Relaxed structures from a DFT study of these cases:
- C on Si's site with added H near the interface of HfO2/SiO2 on Si0.75Ge0.25(001) strained to Si
- C on Si's site near the interface of HfO2/SiO2 on Si0.75Ge0.25(001) strained to Si

They can include metastable forms and reference structures, such as a clean host or a free molecule. Learned potentials proposed many of the starting structures, and made any amorphous part.

A periodic cell (CGe22H5Hf33O130Si99, charge -1), relaxed in r2SCAN:
290
Lattice="10.8885 0 0 0 10.8885 0 1.0626 -0.3853 38.1647" pbc="T T T"
O 2.845 2.768 0.077
O 8.315 8.136 0.123
Si 4.051 3.863 0.246
Si 9.478 9.274 0.221
Si 1.596 1.752 0.346
Si 2 7.064 0.314
Si 4.067 9.394 0.303
Si 7.206 6.987 0.419
Si 7.499 1.808 0.511
Si 9.138 3.576 0.505
Si 0.245 8.143 1.525
Ge 2.825 0.061 1.566
Si 5.677 2.777 1.642
Ge 5.589 8.187 1.649
Si 8.511 0.055 1.655
Si 3.071 5.511 1.658
Ge 0.067 2.76 1.778
Ge 8.301 5.396 1.753
Si 4.29 1.375 2.971
Ge 1.556 4.214 3.018
Si 9.805 6.794 2.988
Si 1.52 9.529 3.001
Ge 7.017 9.62 2.994
Si 4.337 6.813 3.133
Si 9.765 1.301 3.194
Si 6.919 4.105 3.168
Si 5.608 0.037 4.41
Ge 2.928 2.742 4.385
Si 2.916 8.207 4.401
Ge 8.398 8.166 4.372
Si 0.255 -0.033 4.497
Si 8.348 2.719 4.458
Si 0.201 5.509 4.459
Si 5.652 5.491 4.551
Si 1.587 1.373 5.84
Si 6.966 1.378 5.779
Si 4.257 4.112 5.808
Si 9.742 4.098 5.818
Si 1.566 6.857 5.777
Si 4.286 9.541 5.824
Si 9.732 9.53 5.795
Si 7.038 6.86 5.871
Ge 8.337 0.003 7.157
Si 2.971 0.056 7.207
Si 0.22 2.737 7.214
Ge 5.595 2.721 7.176
Ge 2.907 5.487 7.186
Si 8.405 5.482 7.194
Ge 11.066 8.157 7.183
Si 5.664 8.212 7.26
Si 9.702 1.373 8.545
Si 4.306 1.366 8.645
Si 1.58 4.11 8.602
Ge 6.992 4.128 8.556
Si 4.316 6.781 8.612
Si 9.723 6.81 8.612
Ge 1.566 9.567 8.562
Si 6.984 9.621 8.657
Si 11.007 -0.004 9.911
Si 8.346 8.195 9.944
Ge 8.311 2.694 9.968
Si 2.995 2.798 9.978
Si 5.611 5.392 10.034
Si 11.106 5.461 9.959
Ge 2.976 8.187 9.978
Si 5.759 0.196 10.094
Si 1.524 1.4 11.113
Si 9.682 4.128 11.247
Si 1.607 6.777 11.332
Si 6.962 6.839 11.278
Si 4.39 9.615 11.266
Si 9.672 9.54 11.358
Si 4.441 3.934 11.579
Si 6.997 1.708 11.786
Ge 2.972 0.162 12.478
Ge 11.015 2.656 12.519
Si 11.107 8.164 12.65
H 7.957 2.603 12.684
Ge 8.252 5.424 12.659
Si 3.003 5.487 12.747
Ge 5.655 8.204 12.732
Si 8.318 -0.045 12.837
C 5.548 2.77 12.756
Si 4.407 1.569 13.838
Si 1.647 9.616 13.832
Si 6.765 3.881 13.91
Ge 1.491 4.072 13.89
Si 9.689 6.842 14.007
Si 9.77 1.308 14.075
Si 4.222 6.949 14.201
Ge 7.016 9.488 14.36
Si 2.708 2.539 15.146
Si 8.551 2.924 15.214
Si 10.779 5.181 15.178
Si 0.594 0.208 15.261
Si 5.788 5.63 15.342
Si 3.283 8.871 15.31
Si 5.07 10.588 15.254
O 1.762 1.297 15.648
Si 8.191 7.734 15.583
O 9.593 4.128 15.688
O 7.111 6.522 15.756
H 0.623 5.752 16.327
O 3.1 3.289 16.543
O 8.057 2.196 16.607
H 5.276 0.164 16.661
O 11.21 10.32 16.698
O 5.133 5.334 16.827
O 2.509 8.736 16.8
O 8.818 7.973 17.103
Si 1.27 9.387 17.639
Si 7.845 2.687 18.123
Si 2.599 3.353 18.072
O 6.459 3.518 18.15
O 1.067 3.937 18.189
O 10.033 5.878 18.196
Si 5.298 4.635 18.255
Si 9.772 7.47 18.317
O 11.195 8.242 18.275
O 9.235 3.417 18.597
O 2.674 1.873 18.706
O 3.808 4.202 18.779
Si 10.505 4.438 18.776
O 1.911 10.235 18.872
O 7.498 1.446 19.085
O 5.905 5.592 19.431
Si 2.05 0.749 19.662
O 9.027 7.744 19.774
O 0.56 1.295 20.05
O 6.673 10.052 20.134
Si 7.542 0.529 20.393
O 10.733 4.642 20.361
O 9.131 0.228 20.627
Si 6.374 5.178 20.926
O 2.921 0.577 21.016
Si 10.393 1.022 21.214
O 7.825 4.527 21.206
Si 9.2 7.976 21.367
Hf 6.001 8.777 21.448
O 5.282 4.144 21.58
O 6.375 6.641 21.658
O 7.066 1.208 21.778
O 3.249 5.747 21.818
O 10.357 8.941 21.768
Hf 9.711 4.445 21.96
O 10.019 2.395 22.073
O 4.149 8.22 22.051
O 9.324 6.559 22.218
O 7.853 8.544 22.198
O 2.844 3.135 22.317
Si 3.888 4.353 22.337
O 1.548 7.685 22.31
O 11.068 0.273 22.49
Si 3.012 7.172 22.527
O 5.407 10.253 22.721
Hf 3.134 1.025 22.92
O 11.284 4.798 23.293
Hf 0.695 9.225 23.283
O 2.592 9.946 23.44
Hf 7.578 6.612 23.47
Hf 6.575 0.839 23.666
O 4.893 1.936 23.722
O 1.591 1.806 23.892
O 3.841 4.584 23.999
O 6.465 4.988 23.974
Hf 10.434 1.531 24.108
O 8.854 4.848 24.102
O 8.404 1.963 24.161
O 3.343 7.19 24.203
O 5.88 7.594 24.195
Hf 1.843 3.819 24.32
Hf 4.443 9.178 24.27
O 11.458 7.817 24.818
Hf 10.425 6.019 24.877
O 8.722 7.433 24.931
O 10.636 10.592 24.888
O 6.22 10.136 25.038
Hf 5.037 5.907 25.137
O 3.714 0.322 25.219
Hf 7.5 3.59 25.165
O 10.996 3.061 25.412
O 1.375 5.469 25.614
O 6.572 1.659 25.688
Hf 4.535 2.181 25.862
O 2.713 3.002 26.052
O 5.584 3.996 26.089
Hf 2.154 7.304 26.162
O 3.713 8.758 26.178
O 6.695 6.261 26.481
O 3.755 6.008 26.662
O 8.603 9.756 26.67
O 9.786 5.985 26.756
Hf 6.821 -0.253 26.899
Hf 8.298 7.571 26.927
Hf 10.523 10.407 26.942
O 1.456 0.763 27.006
O 1.281 9.108 27.024
O 7.993 3.744 27.059
Hf 3.022 10.46 27.057
O 9.924 1.439 27.19
Hf 0.939 2.703 27.308
O 4.688 0.886 27.506
O 6.489 8.815 27.71
Hf 6.508 4.904 28.046
O 1.941 6.89 28.224
O 9.973 7.934 28.169
O 7.262 1.124 28.338
O 10.388 3.903 28.352
Hf 8.876 2.484 28.532
O 2.239 3.78 28.473
O 4.902 3.666 28.62
Hf 3.379 5.46 28.65
O 8.023 6.161 28.7
Hf 9.955 5.845 28.902
O 5.223 6.384 29.001
O 2.772 9.708 29.024
O 10.619 10.322 29.028
Hf 0.832 8.5 29.134
Hf 5.595 1.87 29.359
O 0.921 1.857 29.505
Hf 5.762 8.324 29.543
O 7.299 3.458 29.558
O 5.408 10.482 29.82
O 3.725 1.499 30.049
O 11.064 6.926 30.266
O 9.275 1.866 30.425
Hf 2.353 2.962 30.357
O 2.898 5.104 30.535
O 7.378 8.199 30.522
Hf 10.897 0.478 30.741
Hf 3.604 10.354 30.679
O 9.537 4.653 30.89
O 4.403 8.464 31.044
O 0.915 9.35 31.043
O 5.847 2.497 31.394
Hf 7.926 3.233 31.552
O 1.944 0.845 31.757
O 1.052 3.676 31.81
Si 10.572 4.492 32.113
Si 7.708 8.394 32.093
O 3.501 3.372 32.225
O 7.07 4.919 32.227
Hf 11.162 7.861 32.306
O 9.879 0.084 32.433
O 2.39 7.203 32.416
O 9.169 7.83 32.351
O 7.463 9.941 32.469
Hf 2.51 5.173 32.621
Si 4.83 2.593 32.674
O 7.803 1.693 32.778
O 11.231 5.804 32.775
O 6.498 7.579 32.907
O 3.207 9.828 32.856
O 4.258 1.106 33.033
Si 8.406 0.236 33.083
Si 2.744 0.467 33.148
O 4.721 5.934 33.093
Hf 4.049 7.941 33.122
O 9.749 3.577 33.21
Si 6.371 5.926 33.246
O 5.436 3.312 34.007
O 11.185 8.715 34.092
O 1.92 0.774 34.464
O 2.438 5.184 34.579
O 8.259 0.056 34.704
O 7.18 5.83 34.658
Si 9.972 3.425 34.879
O 3.411 7.593 34.972
O 11.501 2.876 35.205
O 8.777 2.496 35.406
O 9.631 4.907 35.411
O 9.251 7.461 35.392
O 3.481 2.536 35.474
Si 5.109 2.789 35.541
Si 10.749 8.13 35.53
Si 1.95 1.954 35.593
Si 8.482 6.052 35.624
Si 2.434 6.432 35.609
Si 7.798 1.229 35.721
O 6.185 1.551 35.656
O 11.812 6.96 35.867
O 5.447 3.776 36.792
O 10.816 9.198 36.778
O 1.857 1.264 37.051
O 2.839 5.864 37.076
O 7.87 5.976 37.121
O 8.117 0.773 37.223
H 10.684 3.618 37.341
H 5.779 9.584 37.258
O 4.017 7.912 37.977

A periodic cell (CGe22H5Hf33O130Si99, net moment 1 μB), relaxed in r2SCAN:
290
Lattice="10.8885 0 0 0 10.8885 0 1.0626 -0.3853 38.1647" pbc="T T T"
O 2.815 2.8 0.088
O 8.285 8.165 0.132
Si 4.027 3.891 0.229
Si 9.456 9.295 0.206
Si 1.574 1.775 0.337
Si 1.976 7.083 0.305
Si 4.043 9.419 0.293
Si 7.183 7.006 0.406
Si 7.478 1.828 0.504
Si 9.118 3.598 0.501
Si 0.218 8.165 1.511
Ge 2.803 0.088 1.557
Si 8.493 0.075 1.647
Si 5.648 2.808 1.62
Ge 5.564 8.206 1.636
Ge 8.277 5.419 1.745
Si 3.048 5.533 1.651
Ge 10.932 2.778 1.774
Si 4.262 1.415 2.954
Ge 1.529 4.24 3.007
Si 9.777 6.822 2.975
Si 1.49 9.556 2.982
Ge 6.992 9.64 2.981
Si 6.882 4.129 3.147
Si 4.308 6.839 3.122
Si 9.74 1.323 3.188
Si 5.589 0.083 4.378
Si 8.307 2.741 4.431
Ge 2.892 2.766 4.382
Si 0.168 5.535 4.441
Si 2.885 8.237 4.378
Ge 8.371 8.188 4.369
Si 0.23 -0.015 4.49
Si 5.621 5.513 4.536
Si 1.542 1.403 5.84
Si 6.954 1.392 5.774
Si 4.234 4.132 5.798
Si 9.683 4.129 5.779
Si 1.535 6.885 5.753
Si 4.254 9.604 5.769
Si 9.71 9.55 5.794
Si 7.004 6.877 5.86
Ge 8.331 0.028 7.173
Si 2.945 0.083 7.192
Ge 5.588 2.741 7.161
Si 11.005 2.757 7.177
Ge 2.873 5.515 7.154
Si 8.369 5.492 7.194
Ge 11.041 8.173 7.178
Si 5.631 8.29 7.183
Si 1.469 4.141 8.507
Si 4.277 6.899 8.501
Ge 1.534 9.603 8.548
Si 4.283 1.404 8.624
Si 9.66 1.401 8.604
Ge 6.968 4.127 8.578
Si 9.684 6.832 8.604
Si 6.978 9.613 8.64
Si 2.862 2.83 9.836
Si 11.021 0.03 9.942
Si 11.054 5.471 9.939
Si 5.593 5.562 9.872
Ge 2.928 8.209 9.953
Si 8.331 8.199 9.973
Si 5.684 0.125 10.066
Ge 8.247 2.69 10.082
Si 1.584 1.4 11.151
Si 4.144 4.287 11.173
Si 9.697 4.106 11.28
Si 1.511 6.84 11.305
Si 6.968 6.801 11.3
Si 4.368 9.555 11.294
Si 9.678 9.559 11.367
Si 6.925 1.403 11.731
H 5.01 3.382 12.009
Ge 3.064 0.169 12.54
Ge 11.07 2.657 12.54
Ge 8.254 5.346 12.697
Si 2.91 5.585 12.686
Si 11.074 8.187 12.675
Ge 5.678 8.17 12.752
Si 8.371 -0.071 12.904
C 6.072 2.281 13.202
Si 1.718 9.567 13.842
Ge 1.602 4.036 13.885
Si 4.6 1.391 14.031
Si 9.736 6.759 14.029
Si 9.867 1.284 14.093
Si 6.906 3.76 14.089
Si 4.253 6.862 14.18
Ge 7.048 9.419 14.4
Si 2.84 2.511 15.166
Si 10.929 5.158 15.222
Si 0.695 0.17 15.273
Si 8.748 2.885 15.338
Si 5.815 5.551 15.379
Si 3.299 8.738 15.36
Si 5.096 10.389 15.418
O 1.858 1.275 15.605
Si 8.237 7.655 15.597
O 7.137 6.453 15.739
O 9.795 4.08 15.793
H 0.773 5.804 16.331
O 3.126 3.287 16.564
O 8.232 2.119 16.687
O 11.287 10.316 16.711
H 5.322 -0.081 16.833
O 5.125 5.331 16.848
O 2.492 8.624 16.82
O 8.83 7.917 17.114
Si 1.298 9.348 17.675
O 6.534 3.523 18.027
Si 2.638 3.318 18.105
Si 7.905 2.672 18.172
O 1.115 3.92 18.227
O 10.088 5.854 18.186
Si 5.348 4.596 18.264
Si 9.783 7.435 18.346
O 11.183 8.245 18.304
O 2.701 1.823 18.694
O 9.277 3.411 18.667
O 3.874 4.135 18.801
Si 10.556 4.431 18.822
O 1.974 10.191 18.882
O 7.462 1.478 19.142
O 5.967 5.535 19.434
Si 2.091 0.711 19.682
O 9.025 7.698 19.785
O 0.595 1.251 20.05
O 6.687 10.041 20.146
Si 7.556 0.513 20.421
O 10.78 4.671 20.394
O 9.154 0.227 20.592
O 2.96 0.555 21.03
Si 6.405 5.159 20.952
Si 10.414 1.004 21.212
O 7.851 4.504 21.224
Si 9.216 7.958 21.379
Hf 6.014 8.772 21.476
O 5.303 4.13 21.593
O 6.399 6.632 21.655
O 10.383 8.924 21.74
O 7.106 1.175 21.816
O 3.27 5.73 21.821
Hf 9.736 4.432 21.986
O 4.16 8.205 22.034
O 10.044 2.384 22.06
O 9.342 6.548 22.233
O 7.876 8.537 22.209
O 2.869 3.116 22.324
Si 3.907 4.338 22.349
O 1.563 7.667 22.309
O 11.067 0.252 22.493
Si 3.028 7.158 22.526
O 5.408 10.251 22.738
Hf 3.162 1.011 22.945
O 11.304 4.787 23.305
Hf 0.707 9.206 23.28
O 2.599 9.929 23.445
Hf 7.596 6.608 23.484
Hf 6.592 0.823 23.7
O 4.917 1.933 23.74
O 1.604 1.791 23.892
O 3.855 4.574 24.008
O 6.482 4.985 23.978
Hf 10.448 1.514 24.114
O 8.872 4.837 24.106
O 8.422 1.958 24.17
O 3.36 7.182 24.202
O 5.893 7.592 24.186
Hf 1.859 3.804 24.332
Hf 4.449 9.169 24.284
O 11.472 7.803 24.817
Hf 10.44 6.007 24.891
O 8.738 7.426 24.941
O 10.645 10.578 24.891
Hf 5.05 5.902 25.14
O 6.226 10.123 25.056
O 3.723 0.316 25.214
Hf 7.514 3.583 25.172
O 11.009 3.048 25.415
O 1.389 5.456 25.625
O 6.59 1.649 25.707
Hf 4.55 2.178 25.877
O 2.726 2.989 26.059
O 5.597 3.99 26.089
Hf 2.164 7.294 26.169
O 3.722 8.751 26.186
O 6.703 6.256 26.481
O 3.769 6.002 26.666
O 8.608 9.749 26.678
O 9.797 5.975 26.765
Hf 6.826 -0.264 26.92
Hf 8.305 7.566 26.938
Hf 10.527 10.4 26.947
O 1.46 0.755 27.008
O 1.287 9.1 27.025
O 8.003 3.74 27.064
Hf 3.025 10.454 27.059
O 9.928 1.432 27.194
Hf 0.944 2.695 27.316
O 4.694 0.873 27.51
O 6.498 8.799 27.719
Hf 6.514 4.899 28.049
O 1.949 6.883 28.228
O 9.98 7.927 28.174
O 7.268 1.115 28.353
O 10.394 3.895 28.36
Hf 8.881 2.477 28.537
O 2.244 3.77 28.478
O 4.908 3.655 28.613
Hf 3.385 5.451 28.652
O 8.029 6.156 28.703
Hf 9.961 5.837 28.908
O 5.228 6.372 29.008
O 2.775 9.703 29.023
O 10.622 10.315 29.032
Hf 0.839 8.494 29.135
Hf 5.598 1.864 29.364
O 0.923 1.849 29.506
Hf 5.764 8.313 29.549
O 7.301 3.453 29.56
O 5.408 10.472 29.821
O 3.727 1.494 30.055
O 11.069 6.924 30.272
O 9.277 1.865 30.433
Hf 2.352 2.954 30.362
O 2.9 5.099 30.538
O 7.381 8.196 30.527
Hf 10.897 0.473 30.744
Hf 3.603 10.349 30.678
O 9.536 4.654 30.892
O 4.4 8.458 31.048
O 0.922 9.348 31.045
O 5.847 2.494 31.398
Hf 7.926 3.232 31.552
O 1.944 0.846 31.76
O 1.05 3.676 31.813
Si 10.571 4.493 32.113
Si 7.707 8.392 32.097
O 3.497 3.369 32.229
O 7.067 4.916 32.227
Hf 11.16 7.858 32.301
O 9.877 0.08 32.438
O 2.387 7.202 32.419
O 9.168 7.828 32.36
O 7.46 9.939 32.477
Hf 2.509 5.173 32.619
Si 4.828 2.592 32.673
O 7.803 1.694 32.786
O 11.229 5.803 32.78
O 6.493 7.578 32.909
O 3.208 9.829 32.859
O 4.258 1.109 33.047
Si 8.405 0.235 33.084
Si 2.744 0.467 33.15
O 4.715 5.932 33.095
Hf 4.048 7.941 33.119
O 9.744 3.581 33.213
Si 6.365 5.925 33.242
O 5.431 3.317 34.005
O 11.186 8.717 34.09
O 1.915 0.777 34.465
O 2.429 5.186 34.582
O 8.253 0.061 34.71
O 7.174 5.828 34.657
Si 9.964 3.432 34.876
O 3.407 7.597 34.976
O 11.492 2.882 35.211
O 8.771 2.505 35.415
O 9.625 4.911 35.418
O 9.245 7.466 35.396
O 3.473 2.54 35.482
Si 5.099 2.797 35.533
Si 10.744 8.135 35.522
Si 1.94 1.96 35.585
Si 8.475 6.057 35.615
Si 2.426 6.439 35.603
Si 7.79 1.238 35.717
O 6.177 1.564 35.668
O 11.807 6.972 35.881
O 5.427 3.795 36.785
O 10.799 9.211 36.771
O 1.839 1.276 37.05
O 2.83 5.873 37.077
O 7.857 5.987 37.116
O 8.106 0.782 37.225
H 10.678 3.644 37.345
H 5.755 9.609 37.251
O 3.987 7.939 37.983

A periodic cell (CGe22H5Hf33O130Si99, net moment 1 μB), relaxed in r2SCAN:
290
Lattice="10.8885 0 0 0 10.8885 0 1.0626 -0.3853 38.1647" pbc="T T T"
O 2.879 2.795 0.087
O 8.345 8.168 0.132
Si 4.084 3.895 0.224
Si 9.509 9.305 0.201
Si 1.629 1.781 0.337
Si 2.035 7.096 0.299
Si 4.106 9.426 0.29
Si 7.238 7.014 0.407
Si 7.537 1.841 0.495
Si 9.181 3.61 0.492
Si 0.282 8.18 1.507
Ge 2.867 0.094 1.557
Si 8.553 0.091 1.64
Si 5.718 2.82 1.624
Si 3.112 5.544 1.641
Ge 5.627 8.219 1.639
Ge 8.344 5.43 1.742
Ge 0.106 2.794 1.773
Si 4.336 1.417 2.952
Ge 1.601 4.25 3.003
Si 9.848 6.832 2.972
Si 1.558 9.561 2.986
Ge 7.058 9.657 2.977
Si 4.375 6.843 3.119
Si 9.804 1.334 3.184
Si 6.962 4.139 3.154
Si 5.659 0.086 4.389
Ge 2.973 2.779 4.372
Si 8.397 2.76 4.446
Si 0.251 5.551 4.441
Si 2.955 8.238 4.383
Ge 8.444 8.209 4.356
Si 0.297 0.001 4.484
Si 5.697 5.526 4.533
Si 1.627 1.411 5.823
Si 7.024 1.415 5.769
Si 4.307 4.148 5.795
Si 9.799 4.141 5.8
Si 1.611 6.891 5.772
Si 7.085 6.898 5.846
Si 4.326 9.592 5.782
Si 9.781 9.564 5.79
Si 2.996 0.075 7.181
Ge 8.409 0.059 7.158
Si 0.277 2.785 7.204
Ge 5.653 2.757 7.161
Ge 2.961 5.523 7.176
Si 8.467 5.53 7.168
Ge 0.223 8.19 7.182
Si 5.707 8.273 7.203
Ge 7.059 4.176 8.523
Si 4.323 1.401 8.595
Si 9.793 1.416 8.559
Si 1.643 4.142 8.602
Si 9.769 6.846 8.616
Si 4.361 6.874 8.555
Ge 1.6 9.601 8.57
Si 7.048 9.641 8.613
Si 5.702 5.529 9.925
Si 8.404 8.258 9.945
Si 5.723 0.148 10.011
Si 11.093 0.052 9.957
Si 3.066 2.825 9.977
Ge 8.398 2.759 9.952
Si 0.277 5.494 9.953
Ge 3.009 8.216 9.979
Si 1.634 1.427 11.196
Si 9.77 4.152 11.267
Si 7.032 6.896 11.272
Si 4.419 9.602 11.319
Si 4.585 4.077 11.4
Si 1.634 6.815 11.352
Si 9.68 9.63 11.38
Si 6.918 1.636 11.474
C 5.893 3.023 12.435
Ge 3.025 0.115 12.594
Ge 11.052 2.646 12.56
Ge 8.378 5.514 12.634
Si 3.065 5.445 12.696
Si 11.118 8.222 12.683
Si 8.219 0.067 12.819
Ge 5.671 8.172 12.772
H 5.222 2.391 13.072
Si 6.906 4.019 13.819
Ge 1.59 4.03 13.889
Si 1.667 9.601 13.925
Si 9.777 6.859 14.048
Si 9.737 1.291 14.075
Si 4.22 6.849 14.202
Si 4.195 1.106 14.424
Ge 6.998 9.486 14.39
Si 8.591 2.963 15.193
Si 10.88 5.174 15.189
Si 0.493 0.159 15.331
Si 2.558 2.459 15.322
Si 5.845 5.613 15.337
Si 3.201 8.645 15.418
Si 8.237 7.745 15.597
Si 5.026 10.2 15.617
O 9.666 4.134 15.653
O 7.122 6.558 15.747
O 1.391 1.432 15.846
H 0.695 5.724 16.364
O 7.97 2.319 16.564
O 2.999 3.317 16.619
O 11.118 10.176 16.701
O 5.228 5.195 16.795
O 2.362 8.517 16.857
H 5.304 10.549 17.039
O 8.807 7.993 17.126
Si 1.196 9.306 17.693
Si 7.812 2.661 18.137
Si 2.548 3.387 18.165
O 9.966 5.869 18.178
O 6.39 3.415 18.296
O 1.019 3.959 18.259
Si 5.296 4.6 18.288
Si 9.701 7.454 18.378
O 11.12 8.232 18.421
O 9.195 3.407 18.595
O 2.656 1.907 18.784
O 3.778 4.26 18.796
Si 10.443 4.449 18.813
O 1.922 10.248 18.794
O 7.558 1.332 19.001
O 5.917 5.6 19.414
Si 2.021 0.726 19.67
O 8.925 7.702 19.809
O 11.399 1.225 20.028
O 6.642 10.015 20.118
Si 7.516 0.488 20.37
O 10.66 4.683 20.385
O 9.092 0.182 20.662
Si 6.36 5.173 20.925
O 2.875 0.517 21.021
Si 10.361 0.985 21.22
O 7.798 4.502 21.203
Si 9.156 7.959 21.398
Hf 5.973 8.757 21.456
O 5.253 4.142 21.555
O 7.007 1.206 21.724
O 6.362 6.631 21.66
O 3.216 5.725 21.816
O 10.337 8.91 21.752
Hf 9.664 4.419 21.998
O 4.124 8.195 22.04
O 10.006 2.375 22.054
O 9.285 6.544 22.244
O 7.822 8.545 22.23
O 2.829 3.107 22.299
Si 3.864 4.333 22.328
O 1.524 7.666 22.306
O 11.044 0.247 22.494
Si 2.987 7.151 22.527
O 5.37 10.245 22.709
Hf 3.112 1 22.924
O 11.259 4.78 23.297
Hf 0.671 9.201 23.281
O 2.565 9.921 23.443
Hf 7.549 6.607 23.495
Hf 6.554 0.832 23.636
O 4.872 1.923 23.709
O 1.57 1.79 23.885
O 3.82 4.56 23.99
O 6.441 4.971 23.97
Hf 10.416 1.511 24.114
O 8.383 1.952 24.132
O 8.83 4.833 24.11
O 3.321 7.171 24.201
O 5.851 7.582 24.2
Hf 1.821 3.804 24.319
Hf 4.42 9.167 24.273
O 11.438 7.801 24.818
Hf 10.406 6.004 24.883
O 8.708 7.425 24.94
O 10.618 10.576 24.891
O 6.204 10.133 25.018
Hf 5.01 5.887 25.136
O 3.693 0.309 25.204
Hf 7.473 3.573 25.165
O 10.978 3.043 25.411
O 1.358 5.453 25.613
O 6.555 1.649 25.667
Hf 4.516 2.168 25.85
O 2.695 2.988 26.047
O 5.561 3.981 26.087
Hf 2.135 7.291 26.163
O 3.695 8.747 26.175
O 6.68 6.246 26.473
O 3.736 5.996 26.662
O 8.585 9.747 26.666
O 9.773 5.974 26.761
Hf 6.804 -0.26 26.883
Hf 8.281 7.564 26.933
Hf 10.504 10.394 26.946
O 1.439 0.752 27.006
O 1.266 9.098 27.02
O 7.974 3.732 27.054
Hf 3.004 10.45 27.052
O 9.908 1.427 27.185
Hf 0.927 2.694 27.311
O 4.671 0.878 27.494
O 6.472 8.807 27.7
Hf 6.495 4.898 28.048
O 1.924 6.88 28.222
O 9.96 7.929 28.166
O 7.244 1.118 28.323
O 10.373 3.893 28.351
Hf 8.86 2.473 28.525
O 2.228 3.774 28.473
O 4.89 3.664 28.627
Hf 3.369 5.455 28.651
O 8.01 6.155 28.701
Hf 9.944 5.837 28.901
O 5.212 6.382 28.998
O 2.762 9.698 29.015
O 10.607 10.315 29.031
Hf 0.823 8.494 29.129
Hf 5.584 1.861 29.353
O 0.915 1.852 29.505
Hf 5.757 8.323 29.539
O 7.29 3.452 29.554
O 5.394 10.476 29.812
O 3.716 1.492 30.048
O 11.053 6.925 30.266
O 9.263 1.858 30.421
Hf 2.348 2.957 30.356
O 2.887 5.102 30.537
O 7.376 8.21 30.518
Hf 10.89 0.475 30.739
Hf 3.588 10.347 30.671
O 9.536 4.647 30.89
O 4.396 8.459 31.04
O 0.922 9.347 31.038
O 5.848 2.485 31.39
Hf 7.922 3.228 31.545
O 1.941 0.844 31.761
O 1.052 3.671 31.815
Si 10.573 4.49 32.111
Si 7.708 8.4 32.088
O 3.504 3.372 32.222
O 7.073 4.916 32.228
Hf 11.163 7.857 32.295
O 9.879 0.084 32.436
O 2.392 7.199 32.415
O 9.17 7.838 32.352
O 7.46 9.944 32.477
Hf 2.511 5.171 32.619
Si 4.832 2.59 32.668
O 7.806 1.699 32.789
O 11.232 5.802 32.773
O 6.499 7.58 32.901
O 3.209 9.828 32.854
O 4.259 1.109 33.044
Si 8.407 0.239 33.084
Si 2.747 0.466 33.148
O 4.725 5.933 33.098
Hf 4.054 7.941 33.11
O 9.755 3.579 33.215
Si 6.376 5.929 33.243
O 5.446 3.312 33.997
O 11.203 8.715 34.083
O 1.932 0.778 34.471
O 2.438 5.191 34.583
O 8.267 0.063 34.71
O 7.192 5.839 34.656
Si 9.983 3.434 34.875
O 3.418 7.606 34.969
O 11.511 2.883 35.213
O 8.792 2.508 35.418
O 9.644 4.915 35.415
O 9.266 7.473 35.395
O 3.494 2.549 35.482
Si 5.122 2.8 35.529
Si 10.766 8.141 35.519
Si 1.964 1.964 35.589
Si 8.496 6.063 35.614
Si 2.444 6.446 35.602
Si 7.811 1.24 35.719
O 6.198 1.565 35.67
O 11.825 6.976 35.886
O 5.465 3.801 36.775
O 10.834 9.223 36.763
O 1.879 1.284 37.057
O 2.865 5.888 37.074
O 7.892 5.997 37.121
O 8.136 0.789 37.228
H 10.742 3.666 37.341
H 5.822 9.618 37.251
O 4.056 7.943 37.972
